Relaxed structures: FrNaTe

In FrNaTe, a fraction x of the Te atoms was replaced by Se. Every composition used one cell of 12 atoms with 4 of these sites, and the atoms and the lattice relaxed.

FrNaTe (P4/nmm), relaxed in r2SCAN:
{"group": "P4/nmm", "origin": 2, "cell": {"a": 5.37, "c": 8.721}, "sites": [["Fr", "2c", 0.25, 0.25, 0.6544], ["Na", "2a", 0.25, 0.75, 0], ["Te", "2c", 0.25, 0.25, 0.1937]]}

Fr4Na4Te3Se (I4mm), relaxed in PBEsol:
{"group": "I4mm", "cell": {"a": 7.374, "c": 17.013}, "sites": [["Fr", "2a", 0, 0, 0.4242], ["Fr", "2a", 0, 0, 0.9266], ["Fr", "4b", 0, 0.5, 0.0785], ["Na", "8c", 0.242, 0.242, 0.2471], ["Se", "2a", 0, 0, 0.1542], ["Te", "2a", 0, 0, 0.6507], ["Te", "4b", 0, 0.5, 0.3493]]}

Fr2Na2TeSe (Imma), relaxed in PBEsol:
{"group": "Imma", "cell": {"a": 7.259, "b": 7.283, "c": 16.778}, "sites": [["Fr", "4e", 0, 0.25, 0.4249], ["Fr", "4e", 0, 0.25, 0.9226], ["Na", "8g", 0.25, 0.015, 0.75], ["Se", "4e", 0, 0.25, 0.6543], ["Te", "4e", 0, 0.25, 0.151]]}

Fr4Na4TeSe3 (I4mm), relaxed in PBEsol:
{"group": "I4mm", "cell": {"a": 7.144, "c": 16.594}, "sites": [["Fr", "2a", 0, 0, 0.0792], ["Fr", "2a", 0, 0, 0.5769], ["Fr", "4b", 0, 0.5, 0.4273], ["Na", "8c", 0.2428, 0.2428, 0.2473], ["Se", "2a", 0, 0, 0.3458], ["Se", "4b", 0, 0.5, 0.1526], ["Te", "2a", 0, 0, 0.8491]]}

FrNaSe (P4/nmm), relaxed in r2SCAN:
{"group": "P4/nmm", "origin": 2, "cell": {"a": 5.029, "c": 8.286}, "sites": [["Fr", "2c", 0.25, 0.25, 0.6511], ["Na", "2a", 0.25, 0.75, 0], ["Se", "2c", 0.25, 0.25, 0.1886]]}

FrNaSe (P4/nmm), relaxed in PBEsol:
{"group": "P4/nmm", "origin": 2, "cell": {"a": 4.96, "c": 8.192}, "sites": [["Fr", "2c", 0.25, 0.25, 0.6501], ["Na", "2a", 0.25, 0.75, 0], ["Se", "2c", 0.25, 0.25, 0.1944]]}
